Relaxed structures from a DFT study of the etch step (*Si)2Si(OH)2 + H2O(g) → (*Si)Si(OH)3 + *SiH (H2O breaking the Si-Si back bond; once the site has reacted with 1 H2O) on Si0.5Ge0.5(100)-(2×1), with one H on each dimer atom

They can include metastable forms, forms that only their symmetry keeps from distorting, and reference structures, such as a clean host or a free molecule. Many lattices were held, and may come from another functional. Learned potentials proposed many of the starting structures, and made any amorphous part.

A slab (28 Ge, 28 H, 3 O and 28 Si atoms), relaxed in r2SCAN+rVV10 with the first 32 atoms held:
87
Lattice="11.0667 0 0 0 11.0667 0 0 0 25" pbc="T T F"
H 3.598 0.842 6.015
H 9.121 0.841 6.005
H 4.704 1.916 6.021
H 10.257 1.954 6.036
H 0.807 3.582 6.037
H 6.372 3.599 6.016
H 1.93 4.685 6.029
H 7.483 4.721 6.046
H 9.133 6.326 6.044
H 3.584 6.371 6
H 4.724 7.489 6.036
H 10.237 7.505 6.044
H 0.831 9.102 6.049
H 6.342 9.119 6.042
H 1.928 10.234 6.016
H 7.467 10.225 6.018
Ge 2.767 0 6.959
Ge 8.3 0 6.959
Si 0 2.767 6.959
Ge 5.533 2.767 6.959
Ge 2.767 5.533 6.959
Si 8.3 5.533 6.959
Si 0 8.3 6.959
Si 5.533 8.3 6.959
Si 1.383 1.383 8.343
Ge 6.917 1.383 8.343
Si 4.15 4.15 8.343
Ge 9.683 4.15 8.343
Si 1.383 6.917 8.343
Si 6.917 6.917 8.343
Ge 4.15 9.683 8.343
Ge 9.683 9.683 8.343
Si 2.728 2.788 9.678
Si 0.051 5.521 9.704
Ge 5.53 5.536 9.726
Ge 2.754 8.279 9.746
Si 8.28 8.29 9.685
Si 5.528 11.057 9.718
Ge 11.059 0.054 9.768
Ge 8.333 2.745 9.792
Ge 4.086 1.356 11.044
Ge 9.694 6.914 11.03
Si 1.357 4.112 11.103
Si 6.936 4.17 11.069
Si 1.399 9.711 11.06
Ge 6.915 9.671 11.115
Si 9.72 1.417 11.243
Ge 4.152 6.914 11.231
Ge 5.524 2.782 12.373
Si 8.287 5.545 12.375
Ge 0.03 8.362 12.422
Si 2.711 11.02 12.448
Si 0.045 2.791 12.591
Ge 2.705 5.447 12.592
Si 5.574 8.319 12.59
Ge 8.312 11.063 12.595
Si 6.975 6.845 13.83
Si 4.149 9.751 13.833
Si 1.426 1.326 13.883
Ge 6.831 1.443 13.928
Ge 9.638 4.252 13.894
Ge 1.299 6.937 13.942
Si 9.731 9.633 13.895
Ge 4.204 4.064 13.96
Si 5.009 0.451 15.12
Si 6.044 5.091 15.101
Ge 8.763 7.811 15.11
Si 11.008 0.037 15.203
Ge 3.266 2.17 15.198
Ge 7.753 3.345 15.162
Si 10.499 6.093 15.169
Ge 3.009 8.144 15.185
H 4.06 7.092 15.602
O 9.945 1.15 15.84
H 9.269 0.795 16.428
H 5.381 0.023 16.502
H 5.729 5.492 16.503
H 8.332 8.191 16.546
H 1.302 9.766 16.476
O 0.601 10.428 16.542
H 10.867 2.547 16.626
H 8.102 3.036 16.639
H 10.803 5.819 16.6
H 2.527 8.696 16.554
H 2.916 2.5 16.655
O 0.437 3.243 16.862
H 10.99 3.888 17.358

A slab (28 Ge, 28 H, 3 O and 28 Si atoms), relaxed in r2SCAN+rVV10 with the first 32 atoms held:
87
Lattice="11.0667 0 0 0 11.0667 0 0 0 25" pbc="T T F"
H 3.598 0.842 6.015
H 9.121 0.841 6.005
H 4.704 1.916 6.021
H 10.257 1.954 6.036
H 0.807 3.582 6.037
H 6.372 3.599 6.016
H 1.93 4.685 6.029
H 7.483 4.721 6.046
H 9.133 6.326 6.044
H 3.584 6.371 6
H 4.724 7.489 6.036
H 10.237 7.505 6.044
H 0.831 9.102 6.049
H 6.342 9.119 6.042
H 1.928 10.234 6.016
H 7.467 10.225 6.018
Ge 2.767 0 6.959
Ge 8.3 0 6.959
Si 0 2.767 6.959
Ge 5.533 2.767 6.959
Ge 2.767 5.533 6.959
Si 8.3 5.533 6.959
Si 0 8.3 6.959
Si 5.533 8.3 6.959
Si 1.383 1.383 8.343
Ge 6.917 1.383 8.343
Si 4.15 4.15 8.343
Ge 9.683 4.15 8.343
Si 1.383 6.917 8.343
Si 6.917 6.917 8.343
Ge 4.15 9.683 8.343
Ge 9.683 9.683 8.343
Si 2.724 2.799 9.671
Si 0.042 5.544 9.724
Ge 5.528 5.535 9.722
Si 8.283 8.291 9.692
Si 5.552 11.046 9.699
Ge 11.06 0.046 9.769
Ge 8.336 2.73 9.79
Ge 2.742 8.275 9.751
Ge 4.138 1.381 10.981
Si 1.346 4.112 11.11
Si 6.943 4.167 11.052
Ge 9.709 6.969 11.082
Si 1.399 9.715 11.077
Ge 6.912 9.66 11.122
Si 9.704 1.382 11.247
Ge 4.146 6.908 11.228
Ge 5.534 2.787 12.365
Si 8.29 5.534 12.353
Si 2.807 11.033 12.351
Ge 0.028 8.444 12.536
Si 0.034 2.754 12.572
Ge 2.691 5.46 12.6
Si 5.57 8.299 12.592
Ge 8.291 11.039 12.627
Si 1.511 1.301 13.755
Si 6.937 6.779 13.807
Si 4.155 9.752 13.809
Ge 6.811 1.435 13.932
Ge 4.178 4.044 13.949
Ge 9.625 4.217 13.856
Ge 1.297 6.944 13.977
Si 9.632 9.644 14.046
H 0.755 0.233 14.464
Si 5.004 0.438 15.126
Ge 7.735 3.337 15.146
Si 6.005 5.062 15.097
Ge 8.71 7.691 15.102
Ge 3.247 2.138 15.166
Si 10.497 6.022 15.161
Ge 2.879 8.31 15.223
O 10.296 1.364 15.91
H 3.854 7.398 16
Si 9.918 10.839 16.056
H 2.196 9.163 16.323
H 5.359 0.012 16.51
H 9.767 1.937 16.481
H 5.693 5.491 16.491
H 2.799 2.489 16.6
H 8.111 3.036 16.623
H 10.813 5.621 16.563
H 8.26 7.989 16.558
O 8.419 10.884 16.73
H 0.684 9.743 16.805
H 8.073 10.049 17.06
O 10.875 10.024 17.098

A slab (28 Ge, 28 H, 3 O and 28 Si atoms), relaxed in r2SCAN+rVV10 with the first 32 atoms held:
87
Lattice="11.0667 0 0 0 11.0667 0 0 0 25" pbc="T T F"
H 3.598 0.842 6.015
H 9.121 0.841 6.005
H 4.704 1.916 6.021
H 10.257 1.954 6.036
H 0.807 3.582 6.037
H 6.372 3.599 6.016
H 1.93 4.685 6.029
H 7.483 4.721 6.046
H 9.133 6.326 6.044
H 3.584 6.371 6
H 4.724 7.489 6.036
H 10.237 7.505 6.044
H 0.831 9.102 6.049
H 6.342 9.119 6.042
H 1.928 10.234 6.016
H 7.467 10.225 6.018
Ge 2.767 0 6.959
Ge 8.3 0 6.959
Si 0 2.767 6.959
Ge 5.533 2.767 6.959
Ge 2.767 5.533 6.959
Si 8.3 5.533 6.959
Si 0 8.3 6.959
Si 5.533 8.3 6.959
Si 1.383 1.383 8.343
Ge 6.917 1.383 8.343
Si 4.15 4.15 8.343
Ge 9.683 4.15 8.343
Si 1.383 6.917 8.343
Si 6.917 6.917 8.343
Ge 4.15 9.683 8.343
Ge 9.683 9.683 8.343
Si 2.73 2.787 9.677
Si 0.049 5.527 9.703
Ge 5.53 5.537 9.729
Ge 2.755 8.277 9.748
Si 8.282 8.29 9.688
Si 5.533 11.053 9.717
Ge 11.06 0.05 9.768
Ge 8.33 2.745 9.79
Ge 4.09 1.352 11.038
Ge 9.7 6.922 11.039
Si 1.362 4.121 11.093
Si 6.936 4.17 11.068
Si 1.395 9.704 11.064
Ge 6.913 9.666 11.121
Si 9.712 1.408 11.239
Ge 4.158 6.919 11.237
Ge 5.526 2.778 12.371
Si 8.287 5.547 12.37
Ge 0.031 8.368 12.448
Si 2.722 11.009 12.438
Si 0.042 2.795 12.558
Ge 2.697 5.464 12.589
Si 5.574 8.325 12.608
Ge 8.309 11.051 12.606
Si 1.419 1.326 13.829
Si 6.981 6.84 13.838
Ge 6.833 1.445 13.932
Ge 4.215 4.088 13.945
Ge 9.635 4.238 13.869
Si 9.733 9.645 13.927
Si 4.124 9.733 13.857
Ge 1.313 6.949 13.967
Si 4.983 0.466 15.098
Ge 3.244 2.191 15.148
Si 6.062 5.079 15.106
Ge 8.793 7.777 15.116
Si 11.022 0.081 15.185
Ge 7.774 3.331 15.169
Si 10.525 6.046 15.167
Ge 3.033 8.11 15.238
H 4.126 7.025 15.425
O 10.095 1.216 15.914
O 0.734 10.2 16.292
H 5.319 0.067 16.507
H 9.355 0.85 16.451
H 5.739 5.477 16.507
H 2.842 2.509 16.608
H 8.123 3.019 16.64
H 10.835 5.659 16.573
H 8.348 8.125 16.567
H 2.657 8.561 16.654
H 1.282 10.651 16.944
H 7.205 0.086 16.964
H 8.235 10.031 17.123
O 8.11 10.981 17.259

A slab (28 Ge, 28 H, 3 O and 28 Si atoms), relaxed in r2SCAN+rVV10 with the first 32 atoms held:
87
Lattice="11.0667 0 0 0 11.0667 0 0 0 25" pbc="T T F"
H 3.598 0.842 6.015
H 9.121 0.841 6.005
H 4.704 1.916 6.021
H 10.257 1.954 6.036
H 0.807 3.582 6.037
H 6.372 3.599 6.016
H 1.93 4.685 6.029
H 7.483 4.721 6.046
H 9.133 6.326 6.044
H 3.584 6.371 6
H 4.724 7.489 6.036
H 10.237 7.505 6.044
H 0.831 9.102 6.049
H 6.342 9.119 6.042
H 1.928 10.234 6.016
H 7.467 10.225 6.018
Ge 2.767 0 6.959
Ge 8.3 0 6.959
Si 0 2.767 6.959
Ge 5.533 2.767 6.959
Ge 2.767 5.533 6.959
Si 8.3 5.533 6.959
Si 0 8.3 6.959
Si 5.533 8.3 6.959
Si 1.383 1.383 8.343
Ge 6.917 1.383 8.343
Si 4.15 4.15 8.343
Ge 9.683 4.15 8.343
Si 1.383 6.917 8.343
Si 6.917 6.917 8.343
Ge 4.15 9.683 8.343
Ge 9.683 9.683 8.343
Si 2.729 2.788 9.675
Si 0.049 5.526 9.704
Ge 5.534 5.533 9.727
Ge 2.756 8.276 9.747
Si 8.28 8.292 9.687
Si 5.533 11.054 9.718
Ge 11.061 0.05 9.768
Ge 8.333 2.742 9.793
Ge 4.091 1.357 11.036
Ge 9.696 6.922 11.034
Si 1.358 4.115 11.095
Si 6.937 4.166 11.07
Si 1.398 9.705 11.062
Ge 6.919 9.671 11.123
Si 9.714 1.404 11.244
Ge 4.161 6.917 11.232
Ge 5.53 2.773 12.375
Si 8.287 5.547 12.369
Ge 0.026 8.371 12.439
Si 2.723 11.015 12.434
Si 0.044 2.788 12.569
Ge 2.709 5.45 12.582
Si 5.579 8.323 12.601
Ge 8.315 11.051 12.62
Si 1.435 1.326 13.847
Si 6.984 6.844 13.836
Si 4.146 9.755 13.84
Ge 6.832 1.444 13.945
Ge 9.629 4.236 13.872
Ge 1.302 6.929 13.936
Si 9.75 9.646 13.939
Ge 4.216 4.079 13.95
Si 5.003 0.458 15.131
Si 6.057 5.088 15.102
Ge 8.79 7.784 15.123
Si 10.989 0.136 15.21
Ge 3.26 2.184 15.17
Ge 7.765 3.338 15.175
Si 10.52 6.046 15.164
Ge 2.985 8.161 15.19
H 4.031 7.129 15.666
O 9.961 1.28 15.775
H 5.356 0.036 16.52
H 9.406 0.937 16.509
H 5.722 5.499 16.497
H 2.456 8.746 16.529
H 1.231 9.835 16.503
H 2.847 2.526 16.618
H 10.851 5.666 16.567
H 8.345 8.119 16.573
O 0.557 10.525 16.584
H 8.107 3.053 16.651
H 8.441 10.059 17.586
H 9.904 10.455 17.797
O 9 10.807 17.826

A slab (28 Ge, 28 H, 3 O and 28 Si atoms), relaxed in r2SCAN+rVV10 with the first 32 atoms held:
87
Lattice="11.0667 0 0 0 11.0667 0 0 0 25" pbc="T T F"
H 3.598 0.842 6.015
H 9.121 0.841 6.005
H 4.704 1.916 6.021
H 10.257 1.954 6.036
H 0.807 3.582 6.037
H 6.372 3.599 6.016
H 1.93 4.685 6.029
H 7.483 4.721 6.046
H 9.133 6.326 6.044
H 3.584 6.371 6
H 4.724 7.489 6.036
H 10.237 7.505 6.044
H 0.831 9.102 6.049
H 6.342 9.119 6.042
H 1.928 10.234 6.016
H 7.467 10.225 6.018
Ge 2.767 0 6.959
Ge 8.3 0 6.959
Si 0 2.767 6.959
Ge 5.533 2.767 6.959
Ge 2.767 5.533 6.959
Si 8.3 5.533 6.959
Si 0 8.3 6.959
Si 5.533 8.3 6.959
Si 1.383 1.383 8.343
Ge 6.917 1.383 8.343
Si 4.15 4.15 8.343
Ge 9.683 4.15 8.343
Si 1.383 6.917 8.343
Si 6.917 6.917 8.343
Ge 4.15 9.683 8.343
Ge 9.683 9.683 8.343
Si 2.73 2.787 9.677
Si 0.049 5.525 9.703
Ge 5.53 5.537 9.728
Ge 2.756 8.279 9.748
Si 8.28 8.292 9.688
Si 5.532 11.053 9.718
Ge 11.061 0.05 9.768
Ge 8.332 2.743 9.79
Ge 4.09 1.354 11.039
Ge 9.699 6.922 11.034
Si 1.36 4.118 11.094
Si 6.938 4.17 11.066
Si 1.399 9.709 11.066
Ge 6.913 9.668 11.125
Si 9.713 1.405 11.24
Ge 4.16 6.922 11.235
Ge 5.537 2.771 12.368
Si 8.283 5.552 12.368
Ge 0.035 8.365 12.439
Si 2.723 11.015 12.445
Si 0.043 2.79 12.562
Ge 2.696 5.466 12.582
Si 5.573 8.327 12.611
Ge 8.311 11.053 12.612
Si 6.984 6.846 13.841
Si 1.401 1.311 13.85
Ge 6.833 1.44 13.942
Ge 4.221 4.094 13.925
Ge 9.63 4.24 13.862
Si 9.726 9.62 13.919
Si 4.126 9.739 13.861
Ge 1.313 6.948 13.959
Si 5.005 0.448 15.124
Ge 3.271 2.181 15.114
Si 6.058 5.086 15.1
Ge 8.783 7.779 15.141
Si 10.961 0.068 15.198
Ge 7.765 3.335 15.165
Si 10.518 6.05 15.158
Ge 2.997 8.146 15.244
H 4.075 7.07 15.529
O 9.848 1.126 15.804
O 0.68 10.375 16.43
H 5.338 0.068 16.529
H 10.196 1.663 16.534
H 5.723 5.48 16.5
H 2.925 2.575 16.589
H 8.117 3.057 16.644
H 10.845 5.645 16.559
H 8.35 8.151 16.577
H 2.525 8.665 16.606
H 0.874 10.959 17.177
H 1.425 2.308 17.41
O 0.643 1.904 17.823
H 0.561 2.325 18.685

A slab (28 Ge, 28 H, 3 O and 28 Si atoms), relaxed in r2SCAN+rVV10 with the first 32 atoms held:
87
Lattice="11.0667 0 0 0 11.0667 0 0 0 25" pbc="T T F"
H 3.598 0.842 6.015
H 9.121 0.841 6.005
H 4.704 1.916 6.021
H 10.257 1.954 6.036
H 0.807 3.582 6.037
H 6.372 3.599 6.016
H 1.93 4.685 6.029
H 7.483 4.721 6.046
H 9.133 6.326 6.044
H 3.584 6.371 6
H 4.724 7.489 6.036
H 10.237 7.505 6.044
H 0.831 9.102 6.049
H 6.342 9.119 6.042
H 1.928 10.234 6.016
H 7.467 10.225 6.018
Ge 2.767 0 6.959
Ge 8.3 0 6.959
Si 0 2.767 6.959
Ge 5.533 2.767 6.959
Ge 2.767 5.533 6.959
Si 8.3 5.533 6.959
Si 0 8.3 6.959
Si 5.533 8.3 6.959
Si 1.383 1.383 8.343
Ge 6.917 1.383 8.343
Si 4.15 4.15 8.343
Ge 9.683 4.15 8.343
Si 1.383 6.917 8.343
Si 6.917 6.917 8.343
Ge 4.15 9.683 8.343
Ge 9.683 9.683 8.343
Si 2.728 2.787 9.676
Si 0.049 5.525 9.704
Ge 5.534 5.533 9.727
Ge 2.756 8.277 9.747
Si 8.28 8.291 9.686
Si 5.531 11.054 9.72
Ge 11.061 0.052 9.767
Ge 8.332 2.744 9.791
Ge 4.088 1.357 11.04
Ge 9.695 6.919 11.034
Si 1.359 4.115 11.097
Si 6.939 4.17 11.07
Si 1.4 9.709 11.06
Ge 6.919 9.67 11.122
Si 9.716 1.41 11.242
Ge 4.159 6.914 11.232
Ge 5.527 2.78 12.369
Si 8.288 5.547 12.375
Ge 0.033 8.366 12.43
Si 2.717 11.018 12.443
Si 0.04 2.794 12.575
Ge 2.705 5.451 12.586
Si 5.578 8.319 12.599
Ge 8.319 11.056 12.61
Si 6.985 6.847 13.838
Si 4.144 9.747 13.839
Si 1.424 1.331 13.861
Ge 6.831 1.445 13.929
Ge 9.636 4.249 13.885
Ge 1.295 6.927 13.939
Si 9.739 9.627 13.919
Ge 4.211 4.075 13.952
Si 5.01 0.449 15.119
Si 6.05 5.092 15.102
Ge 8.781 7.79 15.131
Si 11.016 0.062 15.201
Ge 3.27 2.172 15.173
Ge 7.756 3.345 15.163
Si 10.514 6.065 15.185
Ge 2.998 8.136 15.185
H 4.053 7.091 15.613
O 9.967 1.196 15.82
H 9.264 0.86 16.389
H 5.371 0.035 16.507
H 5.724 5.493 16.502
H 2.502 8.694 16.546
H 1.265 9.762 16.482
O 0.635 10.493 16.549
H 2.913 2.51 16.633
H 8.105 3.036 16.638
H 10.844 5.719 16.589
H 8.339 8.175 16.562
H 10.803 2.57 16.805
O 0.235 3.258 17.274
H 0.851 2.762 17.822

A slab (28 Ge, 28 H, 3 O and 28 Si atoms), relaxed in r2SCAN+rVV10 with the first 32 atoms held:
87
Lattice="11.0667 0 0 0 11.0667 0 0 0 25" pbc="T T F"
H 3.598 0.842 6.015
H 9.121 0.841 6.005
H 4.704 1.916 6.021
H 10.257 1.954 6.036
H 0.807 3.582 6.037
H 6.372 3.599 6.016
H 1.93 4.685 6.029
H 7.483 4.721 6.046
H 9.133 6.326 6.044
H 3.584 6.371 6
H 4.724 7.489 6.036
H 10.237 7.505 6.044
H 0.831 9.102 6.049
H 6.342 9.119 6.042
H 1.928 10.234 6.016
H 7.467 10.225 6.018
Ge 2.767 0 6.959
Ge 8.3 0 6.959
Si 0 2.767 6.959
Ge 5.533 2.767 6.959
Ge 2.767 5.533 6.959
Si 8.3 5.533 6.959
Si 0 8.3 6.959
Si 5.533 8.3 6.959
Si 1.383 1.383 8.343
Ge 6.917 1.383 8.343
Si 4.15 4.15 8.343
Ge 9.683 4.15 8.343
Si 1.383 6.917 8.343
Si 6.917 6.917 8.343
Ge 4.15 9.683 8.343
Ge 9.683 9.683 8.343
Si 2.73 2.783 9.678
Si 0.053 5.513 9.683
Ge 5.533 5.537 9.722
Ge 2.756 8.288 9.75
Si 8.267 8.299 9.685
Si 5.522 11.057 9.741
Ge -0.001 0.048 9.769
Ge 8.344 2.737 9.79
Ge 9.671 6.881 10.981
Ge 4.045 1.339 11.076
Si 1.37 4.128 11.083
Si 6.935 4.157 11.05
Si 1.384 9.699 11.078
Si 9.738 1.413 11.248
Ge 4.171 6.934 11.225
Ge 6.934 9.689 11.154
Ge 5.542 2.759 12.35
Si 8.268 5.546 12.355
Ge 0.002 8.291 12.361
Si 2.649 11.013 12.521
Ge 8.364 0.001 12.649
Si 0.057 2.82 12.563
Ge 2.726 5.464 12.564
Si 5.569 8.341 12.62
Si 7.001 6.869 13.834
Si 1.41 1.425 13.936
Ge 6.841 1.442 13.931
Ge 4.272 4.123 13.901
Ge 9.629 4.254 13.85
Ge 1.294 6.917 13.906
Si 9.755 9.535 13.872
Si 4.118 9.755 13.878
H 10.852 10.159 14.657
Si 5.016 0.471 15.127
Ge 3.345 2.255 15.118
Ge 7.751 3.365 15.138
Si 6.067 5.13 15.093
Ge 8.801 7.768 15.144
Si 10.526 6.037 15.159
Ge 2.851 8.24 15.222
O 9.657 0.808 15.814
Si 0.191 1.161 15.942
H 3.818 7.275 15.944
H 9.107 1.37 16.376
H 2.09 8.942 16.373
H 5.362 0.09 16.527
H 5.707 5.516 16.488
H 2.999 2.626 16.585
O 0.157 2.669 16.599
H 8.125 3.048 16.612
H 10.877 5.642 16.551
H 8.361 8.168 16.568
H 1.294 10.41 16.725
H 0.991 2.998 16.949
O 0.986 0.213 17.007

A slab (28 Ge, 28 H, 3 O and 28 Si atoms), relaxed in r2SCAN+rVV10 with the first 32 atoms held:
87
Lattice="11.0667 0 0 0 11.0667 0 0 0 25" pbc="T T F"
H 3.598 0.842 6.015
H 9.121 0.841 6.005
H 4.704 1.916 6.021
H 10.257 1.954 6.036
H 0.807 3.582 6.037
H 6.372 3.599 6.016
H 1.93 4.685 6.029
H 7.483 4.721 6.046
H 9.133 6.326 6.044
H 3.584 6.371 6
H 4.724 7.489 6.036
H 10.237 7.505 6.044
H 0.831 9.102 6.049
H 6.342 9.119 6.042
H 1.928 10.234 6.016
H 7.467 10.225 6.018
Ge 2.767 0 6.959
Ge 8.3 0 6.959
Si 0 2.767 6.959
Ge 5.533 2.767 6.959
Ge 2.767 5.533 6.959
Si 8.3 5.533 6.959
Si 0 8.3 6.959
Si 5.533 8.3 6.959
Si 1.383 1.383 8.343
Ge 6.917 1.383 8.343
Si 4.15 4.15 8.343
Ge 9.683 4.15 8.343
Si 1.383 6.917 8.343
Si 6.917 6.917 8.343
Ge 4.15 9.683 8.343
Ge 9.683 9.683 8.343
Si 2.724 2.799 9.671
Si 0.04 5.546 9.723
Ge 5.531 5.533 9.723
Ge 2.742 8.275 9.749
Si 8.283 8.292 9.695
Si 5.553 11.046 9.699
Ge 11.059 0.047 9.768
Ge 8.335 2.73 9.79
Ge 4.144 1.385 10.982
Si 1.346 4.117 11.105
Si 6.946 4.168 11.053
Ge 9.71 6.969 11.085
Si 1.397 9.714 11.072
Ge 6.913 9.664 11.127
Si 9.7 1.38 11.248
Ge 4.148 6.912 11.224
Si 2.814 11.024 12.34
Ge 5.541 2.788 12.371
Si 8.293 5.534 12.356
Ge 0.027 8.45 12.537
Si 0.026 2.766 12.562
Ge 2.692 5.466 12.592
Si 5.57 8.301 12.594
Ge 8.288 11.044 12.639
Si 1.522 1.315 13.718
Si 6.936 6.778 13.804
Si 4.153 9.755 13.814
Ge 4.187 4.063 13.94
Ge 9.616 4.213 13.868
Ge 6.819 1.451 13.951
Ge 1.299 6.947 13.97
Si 9.64 9.653 14.058
H 0.756 0.285 14.476
Si 5.002 0.445 15.124
Ge 3.253 2.154 15.143
Si 6.017 5.059 15.1
Ge 8.714 7.691 15.095
Ge 7.75 3.333 15.194
Si 10.503 6.024 15.155
Ge 2.857 8.33 15.225
O 10.177 1.409 15.987
H 3.817 7.447 16.053
Si 9.875 10.866 16.078
H 0.005 1.68 16.209
H 2.125 9.202 16.279
H 5.331 0.023 16.515
H 5.677 5.514 16.48
H 2.769 2.496 16.573
H 10.819 5.638 16.56
H 8.263 7.988 16.552
H 8.101 3.04 16.661
O 8.344 10.878 16.662
H 0.592 9.686 16.816
H 7.953 10.014 16.829
O 10.865 10.127 17.146

A slab (28 Ge, 28 H, 3 O and 28 Si atoms), relaxed in r2SCAN+rVV10 with the first 32 atoms held:
87
Lattice="11.0667 0 0 0 11.0667 0 0 0 25" pbc="T T F"
H 3.598 0.842 6.015
H 9.121 0.841 6.006
H 4.704 1.916 6.021
H 10.257 1.954 6.036
H 0.807 3.582 6.037
H 6.372 3.599 6.017
H 1.93 4.685 6.029
H 7.483 4.721 6.046
H 9.133 6.326 6.044
H 3.584 6.371 6
H 4.724 7.488 6.036
H 10.237 7.505 6.044
H 0.831 9.102 6.049
H 6.342 9.119 6.042
H 1.928 10.234 6.017
H 7.467 10.225 6.018
Ge 2.767 0 6.959
Ge 8.3 0 6.959
Si 0 2.767 6.959
Ge 5.533 2.767 6.959
Ge 2.767 5.533 6.959
Si 8.3 5.533 6.959
Si 0 8.3 6.959
Si 5.533 8.3 6.959
Si 1.383 1.383 8.343
Ge 6.917 1.383 8.343
Si 4.15 4.15 8.343
Ge 9.683 4.15 8.343
Si 1.383 6.917 8.343
Si 6.917 6.917 8.343
Ge 4.15 9.683 8.343
Ge 9.683 9.683 8.343
Si 2.725 2.799 9.672
Si 0.042 5.542 9.725
Ge 5.531 5.533 9.724
Si 8.284 8.291 9.693
Si 5.552 11.046 9.699
Ge 11.06 0.046 9.768
Ge 8.335 2.731 9.792
Ge 2.741 8.275 9.752
Ge 4.142 1.384 10.982
Si 1.347 4.112 11.112
Si 6.945 4.168 11.056
Ge 9.712 6.971 11.082
Si 1.401 9.719 11.078
Ge 6.911 9.661 11.123
Si 9.703 1.381 11.248
Ge 4.147 6.909 11.227
Ge 5.536 2.788 12.371
Si 8.294 5.538 12.354
Si 2.808 11.039 12.351
Ge 0.033 8.445 12.537
Si 0.033 2.753 12.573
Ge 2.692 5.461 12.6
Si 5.569 8.302 12.593
Ge 8.289 11.039 12.63
Si 1.511 1.303 13.758
Si 6.936 6.78 13.805
Si 4.153 9.758 13.81
Ge 6.813 1.438 13.941
Ge 9.627 4.219 13.857
Ge 4.178 4.046 13.951
Ge 1.301 6.946 13.979
Si 9.633 9.642 14.045
H 0.767 0.23 14.472
Si 5.001 0.441 15.131
Si 6.006 5.063 15.098
Ge 8.71 7.69 15.103
Ge 3.244 2.142 15.171
Ge 7.739 3.34 15.152
Si 10.5 6.024 15.161
Ge 2.881 8.315 15.225
O 10.285 1.364 15.896
H 3.863 7.406 15.998
Si 9.909 10.84 16.054
H 2.189 9.159 16.327
H 5.35 0.009 16.515
H 9.77 1.938 16.479
H 5.694 5.501 16.49
H 2.796 2.497 16.604
H 8.114 3.041 16.629
H 10.81 5.628 16.565
H 8.258 7.992 16.557
O 8.406 10.887 16.72
H 0.665 9.745 16.829
O 10.856 10.036 17.113
H 8.066 10.055 17.065
